Relaxed structures: I41md NbP(101) on P63/mmc YCuO2(10-10)

6 cells of NbP(101) on 3 of YCuO2(10-10), with [15-1] along [1-210]; the film is strained by +4.8% and −3.8% in the plane and −0.4% along its normal. The learned potential PET-MAD placed the film on the substrate, for up to three pairs of terminations. DFT then relaxed up to 6 Å on each side of the interface, with the rest of the substrate held and the rest of the film rigid, and the same atoms of each slab alone.

The interface (36 Cu, 48 Nb, 72 O, 48 P and 36 Y atoms), relaxed in r2SCAN+rVV10:
240
Lattice="-10.5565 0 0 -3.5188 -11.3472 0 0 0 44.8" pbc="T T F"
O -10.553 -10.315 7.213
O -7.034 -10.315 7.213
O -3.515 -10.315 7.213
Cu -10.552 -8.512 7.247
Cu -7.033 -8.512 7.247
Cu -3.514 -8.512 7.247
O -10.561 -6.711 7.217
O -7.042 -6.711 7.217
O -3.523 -6.711 7.217
Y -12.313 -11.166 8.141
Y -8.794 -11.166 8.141
Y -5.275 -11.166 8.141
Y -12.32 -5.856 8.141
Y -8.801 -5.856 8.141
Y -5.283 -5.856 8.141
O -10.558 -4.644 9.113
O -7.04 -4.644 9.113
O -3.521 -4.644 9.113
O -10.552 -1.031 9.114
O -7.033 -1.031 9.114
O -3.514 -1.031 9.114
Cu -10.555 -2.837 9.205
Cu -7.036 -2.837 9.205
Cu -3.517 -2.837 9.205
O -12.314 -10.32 10.175
O -8.796 -10.32 10.175
O -5.277 -10.32 10.175
Cu -12.316 -8.51 10.165
Cu -8.797 -8.51 10.165
Cu -5.278 -8.51 10.165
O -12.317 -6.701 10.176
O -8.798 -6.701 10.176
O -5.279 -6.701 10.176
Y -10.557 -5.634 11.161
Y -7.038 -5.634 11.161
Y -3.52 -5.634 11.161
Y -10.556 -0.038 11.16
Y -7.037 -0.038 11.16
Y -3.518 -0.038 11.16
O -8.797 -4.649 12.18
O -5.278 -4.649 12.18
O -1.759 -4.649 12.18
Cu -8.797 -2.837 12.18
Cu -5.278 -2.837 12.18
Cu -1.759 -2.837 12.18
O -8.797 -1.024 12.18
O -5.278 -1.024 12.18
O -1.759 -1.024 12.18
O -10.556 -10.323 13.196
O -7.038 -10.323 13.196
O -3.519 -10.323 13.196
Cu -10.556 -8.51 13.196
Cu -7.038 -8.51 13.196
Cu -3.519 -8.51 13.196
O -10.556 -6.698 13.196
O -7.038 -6.698 13.196
O -3.519 -6.698 13.196
Y -8.797 -5.674 14.212
Y -5.278 -5.674 14.212
Y -1.759 -5.674 14.212
Y -8.797 0 14.212
Y -5.278 0 14.212
Y -1.759 0 14.212
O -10.556 -4.649 15.227
O -7.038 -4.649 15.227
O -3.519 -4.649 15.227
Cu -10.556 -2.837 15.227
Cu -7.038 -2.837 15.227
Cu -3.519 -2.837 15.227
O -10.557 -1.024 15.227
O -7.038 -1.024 15.227
O -3.519 -1.024 15.227
O -12.316 -10.323 16.243
O -8.797 -10.323 16.243
O -5.278 -10.323 16.243
Cu -12.316 -8.51 16.243
Cu -8.797 -8.51 16.243
Cu -5.278 -8.51 16.243
O -12.316 -6.698 16.243
O -8.797 -6.698 16.243
O -5.278 -6.698 16.243
Y -10.556 -5.674 17.259
Y -7.038 -5.674 17.259
Y -3.519 -5.674 17.259
Y -7.038 0 17.259
Y -3.519 0 17.259
Y 0 0 17.259
O -8.797 -4.649 18.275
O -5.278 -4.649 18.275
O -1.759 -4.649 18.275
Cu -8.797 -2.837 18.275
Cu -5.278 -2.837 18.275
Cu -1.759 -2.837 18.275
O -8.797 -1.024 18.275
O -5.278 -1.024 18.275
O -1.759 -1.024 18.275
O -10.5 -10.27 19.24
O -6.951 -10.303 19.283
O -3.513 -10.312 19.287
Cu -10.545 -8.468 19.29
Cu -7.01 -8.495 19.317
Cu -3.545 -8.505 19.296
O -10.578 -6.664 19.312
O -7.094 -6.682 19.325
O -3.565 -6.692 19.301
Y -12.238 -11.279 20.28
Y -8.738 -11.271 20.288
Y -5.339 -5.662 20.329
Y -1.808 -5.638 20.285
Y -1.715 -0.093 20.323
Y -8.844 -5.651 20.354
O -3.582 -1.16 21.134
O -10.371 -1.043 21.194
O -3.588 -4.782 21.439
O -10.631 -4.623 21.354
O -7.088 -4.626 21.431
Cu -3.671 -2.965 21.355
O -6.944 -0.968 21.369
Cu -10.426 -2.83 21.516
Cu -6.975 -2.798 21.468
Cu -12.212 -8.527 22.223
O -12.249 -6.727 22.236
O -5.241 -10.417 22.34
O -12.24 -10.309 22.302
O -8.559 -10.307 22.324
Cu -5.404 -8.631 22.285
O -5.465 -6.825 22.302
Cu -8.752 -8.477 22.411
O -8.951 -6.631 22.444
O -1.652 -1.594 23.176
Y -10.485 -0.185 23.242
Y -10.386 -11.141 23.344
Y -3.536 -6.125 23.311
Y -3.404 -0.405 23.276
Y -7.131 -5.787 23.421
Y -10.773 -5.518 23.361
Cu -5.364 -3.041 23.476
O -5.19 -4.85 24.117
O -2.124 -4.545 24.138
Cu -9.288 -2.924 24.114
O -8.522 -0.901 24.21
O -5.311 -1.341 24.26
Cu -1.216 -2.793 24.592
O -7.981 -6.509 25.346
P -9.717 -9.115 25.545
P -12.507 -7.168 25.652
P -7.774 -3.338 25.672
P -4.886 -4.918 25.829
P -6.638 -10.673 25.862
P -10.873 -1.264 25.943
Nb -5.441 -2.458 26.116
Nb -2.346 -4.668 26.177
Nb -8.436 -0.823 26.223
Nb -7.306 -8.32 26.29
Nb -10.017 -6.696 26.327
Nb -4.265 -10.204 26.37
Nb -4.161 -7.119 26.998
Nb -7.168 -5.343 27.03
Nb -10.042 -3.375 26.966
Nb -8.856 -10.913 27.072
Nb -11.788 -9.094 27.074
Nb -2.452 -1.427 27.105
P -5.541 -8.911 28.049
P -11.314 -5.264 27.994
P -3.743 -3.332 27.962
P -6.698 -1.436 28.004
P -13.12 -10.901 28.056
P -8.448 -7.15 28.139
P -2.517 -7.766 28.839
P -5.444 -5.866 28.834
P -8.361 -4 28.83
P -10.141 -9.688 28.884
P -0.75 -2.116 28.859
P -3.697 -0.207 28.904
Nb -4.762 -11.015 29.388
Nb -7.693 -9.156 29.416
Nb -10.628 -7.267 29.413
Nb -2.985 -5.349 29.371
Nb -5.916 -3.456 29.388
Nb -8.86 -1.593 29.392
Nb -12.336 -9.812 30.188
Nb -4.705 -7.91 30.178
Nb -7.63 -6.02 30.191
Nb -10.561 -4.152 30.157
Nb -2.944 -2.26 30.167
Nb -5.886 -0.369 30.181
P -6.009 -9.764 31.244
P -8.941 -7.873 31.244
P -11.873 -5.982 31.244
P -4.249 -4.091 31.244
P -7.181 -2.2 31.244
P -10.114 -0.309 31.244
P -10.646 -10.428 32.022
P -3.022 -8.537 32.022
P -5.955 -6.645 32.022
P -8.887 -4.754 32.022
P -1.263 -2.863 32.022
P -4.195 -0.972 32.022
Nb -8.206 -9.911 32.567
Nb -11.138 -8.02 32.567
Nb -3.514 -6.129 32.567
Nb -6.447 -4.237 32.567
Nb -9.379 -2.346 32.567
Nb -1.755 -0.455 32.567
Nb -12.838 -10.561 33.363
Nb -5.213 -8.67 33.363
Nb -8.146 -6.778 33.363
Nb -11.078 -4.887 33.363
Nb -3.454 -2.996 33.363
Nb -6.386 -1.105 33.363
P -6.53 -10.537 34.394
P -9.462 -8.646 34.394
P -12.394 -6.754 34.394
P -4.77 -4.863 34.394
P -7.703 -2.972 34.394
P -10.635 -1.081 34.394
P -11.167 -11.204 35.254
P -3.543 -9.313 35.254
P -6.475 -7.421 35.254
P -9.408 -5.53 35.254
P -1.784 -3.639 35.254
P -4.716 -1.748 35.254
Nb -8.691 -10.635 35.779
Nb -11.624 -8.744 35.779
Nb -4 -6.852 35.779
Nb -6.932 -4.961 35.779
Nb -9.864 -3.07 35.779
Nb -2.24 -1.179 35.779
Nb -5.757 -9.489 36.415
Nb -8.69 -7.598 36.415
Nb -11.622 -5.707 36.415
Nb -3.998 -3.816 36.415
Nb -6.93 -1.924 36.415
Nb -9.863 -0.033 36.415
P -6.985 -11.169 37.606
P -9.917 -9.278 37.606
P -2.293 -7.386 37.606
P -5.225 -5.495 37.606
P -8.158 -3.604 37.606
P -0.534 -1.713 37.606

The strained slab of I41md NbP(101) alone (48 Nb and 48 P atoms), relaxed in r2SCAN+rVV10:
96
Lattice="-10.5565 0 0 -3.5188 -11.3472 0 0 0 25.6" pbc="T T F"
P -6.653 -10.824 6.886
P -9.586 -8.933 6.886
P -12.518 -7.042 6.886
P -4.894 -5.151 6.886
P -7.826 -3.259 6.886
P -10.759 -1.368 6.886
Nb -4.257 -10.351 7.403
Nb -7.19 -8.459 7.403
Nb -10.122 -6.568 7.403
Nb -2.498 -4.677 7.403
Nb -5.43 -2.786 7.403
Nb -8.362 -0.894 7.403
Nb -8.83 -10.957 8.149
Nb -11.762 -9.066 8.149
Nb -4.138 -7.175 8.149
Nb -7.07 -5.284 8.149
Nb -10.002 -3.392 8.149
Nb -2.379 -1.501 8.149
P -13.092 -10.918 9.135
P -5.468 -9.026 9.134
P -8.401 -7.135 9.135
P -11.333 -5.244 9.134
P -3.709 -3.353 9.135
P -6.641 -1.462 9.134
P -10.106 -9.701 9.973
P -2.482 -7.81 9.974
P -5.414 -5.919 9.973
P -8.346 -4.028 9.973
P -0.722 -2.136 9.973
P -3.655 -0.245 9.974
Nb -4.722 -11.064 10.492
Nb -7.655 -9.173 10.492
Nb -10.587 -7.282 10.492
Nb -2.963 -5.391 10.492
Nb -5.895 -3.499 10.492
Nb -8.828 -1.608 10.492
Nb -12.303 -9.855 11.28
Nb -4.678 -7.963 11.28
Nb -7.611 -6.072 11.28
Nb -10.543 -4.181 11.28
Nb -2.919 -2.29 11.28
Nb -5.851 -0.399 11.28
P -5.982 -9.804 12.35
P -8.914 -7.913 12.35
P -11.847 -6.022 12.35
P -4.223 -4.13 12.35
P -7.155 -2.239 12.35
P -10.087 -0.348 12.35
P -10.62 -10.467 13.128
P -2.995 -8.576 13.128
P -5.928 -6.685 13.128
P -8.86 -4.794 13.128
P -1.236 -2.903 13.128
P -4.168 -1.011 13.128
Nb -8.18 -9.951 13.673
Nb -11.112 -8.059 13.673
Nb -3.488 -6.168 13.673
Nb -6.42 -4.277 13.673
Nb -9.352 -2.386 13.673
Nb -1.728 -0.495 13.673
Nb -12.811 -10.6 14.469
Nb -5.187 -8.709 14.469
Nb -8.119 -6.818 14.469
Nb -11.052 -4.927 14.469
Nb -3.427 -3.036 14.469
Nb -6.36 -1.144 14.469
P -6.503 -10.576 15.501
P -9.435 -8.685 15.501
P -12.368 -6.794 15.501
P -4.744 -4.903 15.501
P -7.676 -3.012 15.501
P -10.608 -1.12 15.501
P -11.14 -11.243 16.36
P -3.516 -9.352 16.36
P -6.449 -7.461 16.36
P -9.381 -5.57 16.36
P -1.757 -3.679 16.36
P -4.689 -1.788 16.36
Nb -8.665 -10.674 16.885
Nb -11.597 -8.783 16.885
Nb -3.973 -6.892 16.885
Nb -6.905 -5.001 16.885
Nb -9.838 -3.11 16.885
Nb -2.214 -1.218 16.885
Nb -5.731 -9.529 17.521
Nb -8.663 -7.638 17.521
Nb -11.595 -5.746 17.521
Nb -3.971 -3.855 17.521
Nb -6.904 -1.964 17.521
Nb -9.836 -0.073 17.521
P -6.958 -11.209 18.713
P -9.891 -9.317 18.713
P -12.823 -7.426 18.713
P -5.199 -5.535 18.713
P -8.131 -3.644 18.713
P -11.063 -1.752 18.713

The interface (36 Cu, 48 Nb, 72 O, 48 P and 36 Y atoms), relaxed in r2SCAN+rVV10:
240
Lattice="-10.5565 0 0 -3.5188 -11.3472 0 0 0 43.2" pbc="T T F"
O -10.553 -10.315 6.606
O -7.034 -10.315 6.606
O -3.515 -10.315 6.606
Cu -10.552 -8.512 6.639
Cu -7.033 -8.512 6.639
Cu -3.514 -8.512 6.639
O -10.561 -6.711 6.609
O -7.042 -6.711 6.609
O -3.523 -6.711 6.609
Y -12.313 -11.166 7.533
Y -8.794 -11.166 7.533
Y -5.275 -11.166 7.533
Y -12.32 -5.856 7.534
Y -8.801 -5.856 7.534
Y -5.283 -5.856 7.534
O -10.558 -4.644 8.505
O -7.04 -4.644 8.505
O -3.521 -4.644 8.505
O -10.552 -1.031 8.506
O -7.033 -1.031 8.506
O -3.514 -1.031 8.506
Cu -10.555 -2.837 8.598
Cu -7.036 -2.837 8.598
Cu -3.517 -2.837 8.598
O -12.314 -10.32 9.567
O -8.796 -10.32 9.567
O -5.277 -10.32 9.567
Cu -12.316 -8.51 9.558
Cu -8.797 -8.51 9.558
Cu -5.278 -8.51 9.558
O -12.317 -6.701 9.568
O -8.798 -6.701 9.568
O -5.279 -6.701 9.568
Y -10.557 -5.634 10.553
Y -7.038 -5.634 10.553
Y -3.52 -5.634 10.553
Y -10.556 -0.038 10.553
Y -7.037 -0.038 10.553
Y -3.518 -0.038 10.553
O -8.797 -4.649 11.572
O -5.278 -4.649 11.572
O -1.759 -4.649 11.572
Cu -8.797 -2.837 11.572
Cu -5.278 -2.837 11.572
Cu -1.759 -2.837 11.572
O -8.797 -1.024 11.572
O -5.278 -1.024 11.572
O -1.759 -1.024 11.572
O -10.556 -10.323 12.588
O -7.038 -10.323 12.588
O -3.519 -10.323 12.588
Cu -10.556 -8.51 12.588
Cu -7.038 -8.51 12.588
Cu -3.519 -8.51 12.588
O -10.556 -6.698 12.588
O -7.038 -6.698 12.588
O -3.519 -6.698 12.588
Y -8.797 -5.674 13.604
Y -5.278 -5.674 13.604
Y -1.759 -5.674 13.604
Y -8.797 0 13.604
Y -5.278 0 13.604
Y -1.759 0 13.604
O -10.556 -4.649 14.62
O -7.038 -4.649 14.62
O -3.519 -4.649 14.62
Cu -10.556 -2.837 14.62
Cu -7.038 -2.837 14.62
Cu -3.519 -2.837 14.62
O -10.557 -1.024 14.62
O -7.038 -1.024 14.62
O -3.519 -1.024 14.62
O -12.316 -10.323 15.636
O -8.797 -10.323 15.636
O -5.278 -10.323 15.636
Cu -12.316 -8.51 15.636
Cu -8.797 -8.51 15.636
Cu -5.278 -8.51 15.636
O -12.316 -6.698 15.636
O -8.797 -6.698 15.636
O -5.278 -6.698 15.636
Y -10.556 -5.674 16.651
Y -7.038 -5.674 16.651
Y -3.519 -5.674 16.651
Y -7.038 0 16.651
Y -3.519 0 16.651
Y 0 0 16.651
O -8.797 -4.649 17.667
O -5.278 -4.649 17.667
O -1.759 -4.649 17.667
Cu -8.797 -2.837 17.667
Cu -5.278 -2.837 17.667
Cu -1.759 -2.837 17.667
O -8.797 -1.024 17.667
O -5.278 -1.024 17.667
O -1.759 -1.024 17.667
O -10.463 -10.303 18.667
O -6.996 -10.312 18.68
O -3.488 -10.293 18.655
Cu -10.516 -8.499 18.688
Cu -7.047 -8.502 18.707
Cu -3.545 -8.494 18.664
O -10.588 -6.696 18.697
O -7.097 -6.691 18.696
O -3.585 -6.69 18.686
Y -12.24 -11.277 19.673
Y -5.362 -5.654 19.708
Y -1.824 -5.704 19.685
Y -8.842 -5.635 19.717
Y -5.193 -0.021 19.714
Y -1.712 -0.022 19.674
O -10.679 -4.573 20.586
Cu -10.556 -2.766 20.562
O -3.437 -1.127 20.637
O -10.437 -0.962 20.649
Cu -7.001 -2.812 20.732
O -6.995 -0.982 20.729
O -7.065 -4.63 20.754
Cu -3.575 -2.949 20.76
O -3.61 -4.774 20.874
Cu -5.453 -8.568 21.638
O -5.264 -10.355 21.687
O -12.175 -10.291 21.713
Cu -12.21 -8.494 21.695
Cu -8.763 -8.471 21.725
O -5.528 -6.77 21.695
O -8.582 -10.281 21.751
O -12.32 -6.694 21.756
O -8.966 -6.659 21.772
Y -10.647 -5.402 22.647
Y -14.033 -11.306 22.651
Y -10.312 -11.28 22.693
Y -3.715 -6.073 22.709
Y -7.239 -5.605 22.832
Y -3.318 -0.285 22.754
O -8.871 -4.197 22.991
O -1.481 -1.466 23.018
O -5.181 -1.373 22.977
Cu -5.212 -3.121 23.31
O -2.225 -4.567 23.719
O -8.627 -0.788 23.733
O -5.271 -4.901 23.802
Cu -9.563 -2.989 24.181
Cu -1.505 -2.601 24.496
P -4.621 -10.366 25.128
P -7.568 -8.429 25.065
P -10.481 -6.639 25.179
P -2.637 -4.828 25.267
P -8.764 -0.975 25.322
P -5.95 -2.656 25.36
P -9.299 -11.071 25.84
P -4.573 -7.381 25.793
P -12.221 -9.259 25.871
P -7.6 -5.464 25.892
P -2.911 -1.516 25.943
P -10.506 -3.54 26.076
Nb -5.122 -4.895 26.289
Nb -6.838 -10.491 26.427
Nb -9.761 -8.656 26.457
Nb -2.144 -6.878 26.476
Nb -8.022 -3.075 26.548
Nb -0.398 -1.085 26.522
Nb -6.779 -7.443 27.207
Nb -2.135 -3.579 27.248
Nb -11.454 -11.192 27.268
Nb -3.873 -9.332 27.252
Nb -9.704 -5.591 27.279
Nb -5.01 -1.713 27.298
P -3.445 -5.497 28.238
P -5.191 -11.146 28.318
P -8.101 -9.262 28.3
P -11.017 -7.424 28.317
P -6.27 -3.668 28.286
P -9.27 -1.698 28.325
P -12.741 -9.934 29.117
P -5.112 -8.059 29.096
P -8.029 -6.172 29.125
P -10.983 -4.267 29.114
P -6.28 -0.482 29.131
P -3.358 -2.37 29.159
Nb -7.357 -11.292 29.647
Nb -2.659 -7.511 29.628
Nb -5.577 -5.65 29.643
Nb -8.506 -3.744 29.636
Nb -0.901 -1.845 29.64
Nb -10.276 -9.422 29.651
Nb -4.372 -10.092 30.433
Nb -7.305 -8.2 30.433
Nb -10.237 -6.309 30.433
Nb -2.613 -4.418 30.433
Nb -5.545 -2.527 30.433
Nb -8.478 -0.636 30.433
P -8.607 -10.052 31.497
P -11.54 -8.161 31.497
P -3.916 -6.27 31.497
P -6.848 -4.378 31.497
P -9.78 -2.487 31.497
P -2.156 -0.596 31.497
P -13.276 -10.763 32.286
P -5.652 -8.872 32.286
P -8.585 -6.981 32.286
P -11.517 -5.09 32.286
P -3.893 -3.198 32.286
P -6.825 -1.307 32.286
Nb -10.821 -10.224 32.794
Nb -3.197 -8.333 32.794
Nb -6.13 -6.442 32.794
Nb -9.062 -4.551 32.794
Nb -1.438 -2.659 32.794
Nb -4.37 -0.768 32.794
Nb -4.892 -10.864 33.655
Nb -7.825 -8.973 33.655
Nb -10.757 -7.082 33.655
Nb -3.133 -5.191 33.655
Nb -6.065 -3.299 33.655
Nb -8.998 -1.408 33.655
P -9.155 -10.866 34.582
P -12.088 -8.975 34.582
P -4.463 -7.084 34.582
P -7.396 -5.193 34.582
P -10.328 -3.301 34.582
P -2.704 -1.41 34.582
P -6.141 -9.596 35.633
P -9.073 -7.705 35.633
P -12.006 -5.814 35.633
P -4.381 -3.923 35.633
P -7.314 -2.031 35.633
P -10.246 -0.14 35.633
Nb -11.267 -10.898 35.916
Nb -3.643 -9.006 35.916
Nb -6.576 -7.115 35.916
Nb -9.508 -5.224 35.916
Nb -1.884 -3.333 35.916
Nb -4.816 -1.442 35.916
Nb -8.434 -9.893 36.617
Nb -11.366 -8.002 36.617
Nb -3.742 -6.111 36.617
Nb -6.674 -4.22 36.617
Nb -9.607 -2.329 36.617
Nb -1.983 -0.438 36.617

The strained slab of I41md NbP(101) alone (48 Nb and 48 P atoms), relaxed in r2SCAN+rVV10:
96
Lattice="-10.5565 0 0 -3.5188 -11.3472 0 0 0 25.6" pbc="T T F"
P -4.591 -10.329 7.09
P -7.524 -8.438 7.09
P -10.456 -6.547 7.09
P -2.832 -4.655 7.09
P -5.765 -2.764 7.09
P -8.697 -0.873 7.09
P -9.269 -11.061 7.893
P -12.201 -9.169 7.893
P -4.577 -7.278 7.893
P -7.51 -5.387 7.893
P -10.442 -3.496 7.893
P -2.818 -1.605 7.893
Nb -6.804 -10.523 8.336
Nb -9.736 -8.632 8.336
Nb -2.112 -6.741 8.336
Nb -5.044 -4.849 8.336
Nb -7.977 -2.958 8.336
Nb -0.352 -1.067 8.336
Nb -11.457 -11.189 9.142
Nb -3.833 -9.298 9.142
Nb -6.766 -7.407 9.142
Nb -9.698 -5.516 9.142
Nb -2.074 -3.624 9.142
Nb -5.006 -1.733 9.142
P -5.149 -11.166 10.212
P -8.082 -9.275 10.212
P -11.014 -7.384 10.212
P -3.39 -5.493 10.212
P -6.322 -3.602 10.212
P -9.255 -1.71 10.212
P -12.724 -9.941 11.047
P -5.1 -8.05 11.047
P -8.032 -6.158 11.047
P -10.964 -4.267 11.047
P -3.34 -2.376 11.047
P -6.272 -0.485 11.047
Nb -7.336 -11.304 11.569
Nb -10.268 -9.413 11.569
Nb -2.644 -7.522 11.569
Nb -5.576 -5.631 11.569
Nb -8.509 -3.739 11.569
Nb -0.885 -1.848 11.569
Nb -4.357 -10.084 12.356
Nb -7.289 -8.193 12.356
Nb -10.222 -6.302 12.356
Nb -2.598 -4.41 12.356
Nb -5.53 -2.519 12.356
Nb -8.462 -0.628 12.356
P -8.592 -10.044 13.42
P -11.525 -8.153 13.42
P -3.9 -6.262 13.42
P -6.833 -4.371 13.42
P -9.765 -2.48 13.42
P -2.141 -0.589 13.42
P -13.261 -10.756 14.209
P -5.637 -8.864 14.209
P -8.569 -6.973 14.209
P -11.502 -5.082 14.209
P -3.877 -3.191 14.209
P -6.81 -1.3 14.209
Nb -10.806 -10.217 14.718
Nb -3.182 -8.325 14.718
Nb -6.114 -6.434 14.718
Nb -9.047 -4.543 14.718
Nb -1.423 -2.652 14.718
Nb -4.355 -0.76 14.718
Nb -4.877 -10.857 15.579
Nb -7.809 -8.965 15.579
Nb -10.742 -7.074 15.579
Nb -3.118 -5.183 15.579
Nb -6.05 -3.292 15.579
Nb -8.982 -1.401 15.579
P -9.14 -10.859 16.506
P -12.072 -8.967 16.506
P -4.448 -7.076 16.506
P -7.381 -5.185 16.506
P -10.313 -3.294 16.506
P -2.689 -1.403 16.506
P -6.125 -9.589 17.556
P -9.058 -7.697 17.556
P -11.99 -5.806 17.556
P -4.366 -3.915 17.556
P -7.298 -2.024 17.556
P -10.231 -0.133 17.556
Nb -11.252 -10.89 17.839
Nb -3.628 -8.999 17.839
Nb -6.56 -7.107 17.839
Nb -9.493 -5.216 17.839
Nb -1.869 -3.325 17.839
Nb -4.801 -1.434 17.839
Nb -8.418 -9.886 18.54
Nb -11.351 -7.995 18.54
Nb -3.727 -6.104 18.54
Nb -6.659 -4.212 18.54
Nb -9.591 -2.321 18.54
Nb -1.967 -0.43 18.54
